Relaxed structures from a DFT study of a single Cu adatom on W(110) with Ta in a quarter of its top layer

They can include metastable forms and reference structures, such as a clean host or a free molecule. Learned potentials proposed many of the starting structures, and made any amorphous part.

A clean slab (Ta4W60), relaxed in r2SCAN+rVV10 with the first 32 atoms held:
64
Lattice="10.9521 0 0 -3.6507 10.3257 0 0 0 22.2" pbc="T T F"
W 0 0 2
W 2.738 0 2
W 5.476 0 2
W 8.214 0 2
W -0.913 2.581 2
W 1.825 2.581 2
W 4.563 2.581 2
W 7.301 2.581 2
W -1.825 5.163 2
W 0.913 5.163 2
W 3.651 5.163 2
W 6.389 5.163 2
W -2.738 7.744 2
W 0 7.744 2
W 2.738 7.744 2
W 5.476 7.744 2
W 0.913 1.291 4.236
W 3.651 1.291 4.236
W 6.389 1.291 4.236
W 9.127 1.291 4.236
W 0 3.872 4.236
W 2.738 3.872 4.236
W 5.476 3.872 4.236
W 8.214 3.872 4.236
W -0.913 6.454 4.236
W 1.825 6.454 4.236
W 4.563 6.454 4.236
W 7.301 6.454 4.236
W -1.825 9.035 4.236
W 0.913 9.035 4.236
W 3.651 9.035 4.236
W 6.389 9.035 4.236
W 2.728 0.007 6.483
W 8.204 0.007 6.483
W -0.903 2.574 6.483
W 1.828 2.586 6.465
W 4.574 2.574 6.483
W 7.304 2.586 6.465
W 0.903 5.17 6.483
W 3.648 5.159 6.465
W 6.379 5.17 6.483
W 9.124 5.159 6.465
W -2.728 7.737 6.483
W 0.003 7.749 6.465
W 2.748 7.737 6.483
W 5.479 7.749 6.465
W 1.822 10.321 6.465
W 7.298 10.321 6.465
W 3.651 1.291 8.632
W 9.127 1.291 8.632
W 0 3.872 8.632
W 2.738 3.872 8.645
W 5.476 3.872 8.632
W 8.214 3.872 8.645
W 1.825 6.454 8.632
W 7.301 6.454 8.632
W -1.825 9.035 8.632
W 0.913 9.035 8.645
W 3.651 9.035 8.632
W 6.389 9.035 8.645
Ta 0.913 1.291 8.747
Ta 6.389 1.291 8.747
Ta -0.913 6.454 8.747
Ta 4.563 6.454 8.747

A clean slab (Ta4W60), relaxed in PBEsol with the first 32 atoms held:
64
Lattice="10.9275 0 0 -3.6425 10.3025 0 0 0 22.1501" pbc="T T F"
W 0 0 1.995
W 2.732 0 1.995
W 5.464 0 1.995
W 8.196 0 1.995
W -0.911 2.576 1.995
W 1.821 2.576 1.995
W 4.553 2.576 1.995
W 7.285 2.576 1.995
W -1.821 5.151 1.995
W 0.911 5.151 1.995
W 3.642 5.151 1.995
W 6.374 5.151 1.995
W -2.732 7.727 1.995
W 0 7.727 1.995
W 2.732 7.727 1.995
W 5.464 7.727 1.995
W 0.911 1.288 4.226
W 3.643 1.288 4.226
W 6.374 1.288 4.226
W 9.106 1.288 4.226
W 0 3.863 4.226
W 2.732 3.863 4.226
W 5.464 3.863 4.226
W 8.196 3.863 4.226
W -0.911 6.439 4.226
W 1.821 6.439 4.226
W 4.553 6.439 4.226
W 7.285 6.439 4.226
W -1.821 9.015 4.226
W 0.911 9.015 4.226
W 3.643 9.015 4.226
W 6.374 9.015 4.226
W 1.824 2.579 6.449
W 7.288 2.579 6.449
W 3.64 5.148 6.449
W 9.104 5.148 6.449
W 0.002 7.73 6.449
W 5.466 7.73 6.449
W 1.819 10.299 6.449
W 7.282 10.299 6.449
W 2.722 0.007 6.464
W 8.186 0.007 6.464
W -0.901 2.569 6.464
W 4.563 2.569 6.464
W 0.901 5.158 6.464
W 6.365 5.158 6.464
W -2.722 7.72 6.464
W 2.741 7.72 6.464
W 3.643 1.288 8.605
W 9.106 1.288 8.605
W 0 3.863 8.605
W 2.732 3.863 8.616
W 5.464 3.863 8.605
W 8.196 3.863 8.616
W 1.821 6.439 8.605
W 7.285 6.439 8.605
W -1.821 9.015 8.605
W 0.911 9.015 8.616
W 3.643 9.015 8.605
W 6.374 9.015 8.616
Ta 0.911 1.288 8.713
Ta 6.374 1.288 8.713
Ta -0.911 6.439 8.713
Ta 4.553 6.439 8.713

A clean slab (Ta4W60), relaxed in RPBE with the first 32 atoms held:
64
Lattice="11.0765 0 0 -3.6922 10.443 0 0 0 22.4522" pbc="T T F"
W 0 0 2.023
W 2.769 0 2.023
W 5.538 0 2.023
W 8.307 0 2.023
W -0.923 2.611 2.023
W 1.846 2.611 2.023
W 4.615 2.611 2.023
W 7.384 2.611 2.023
W -1.846 5.222 2.023
W 0.923 5.222 2.023
W 3.692 5.222 2.023
W 6.461 5.222 2.023
W -2.769 7.832 2.023
W 0 7.832 2.023
W 2.769 7.832 2.023
W 5.538 7.832 2.023
W 0.923 1.305 4.284
W 3.692 1.305 4.284
W 6.461 1.305 4.284
W 9.23 1.305 4.284
W 0 3.916 4.284
W 2.769 3.916 4.284
W 5.538 3.916 4.284
W 8.307 3.916 4.284
W -0.923 6.527 4.284
W 1.846 6.527 4.284
W 4.615 6.527 4.284
W 7.384 6.527 4.284
W -1.846 9.138 4.284
W 0.923 9.138 4.284
W 3.692 9.138 4.284
W 6.461 9.138 4.284
W 1.849 2.615 6.538
W 7.387 2.615 6.538
W 3.689 5.217 6.538
W 9.227 5.217 6.538
W 0.003 7.837 6.538
W 5.541 7.837 6.538
W 1.843 10.439 6.538
W 7.381 10.439 6.538
W 2.758 0.008 6.556
W 8.296 0.008 6.556
W -0.912 2.603 6.556
W 4.626 2.603 6.556
W 0.912 5.229 6.556
W 6.45 5.229 6.556
W -2.758 7.824 6.556
W 2.78 7.824 6.556
W 3.692 1.305 8.723
W 9.23 1.305 8.723
W 0 3.916 8.723
W 2.769 3.916 8.735
W 5.538 3.916 8.723
W 8.307 3.916 8.735
W 1.846 6.527 8.723
W 7.384 6.527 8.723
W -1.846 9.138 8.723
W 0.923 9.138 8.735
W 3.692 9.138 8.723
W 6.461 9.138 8.735
Ta 0.923 1.305 8.84
Ta 6.461 1.305 8.84
Ta -0.923 6.527 8.84
Ta 4.615 6.527 8.84
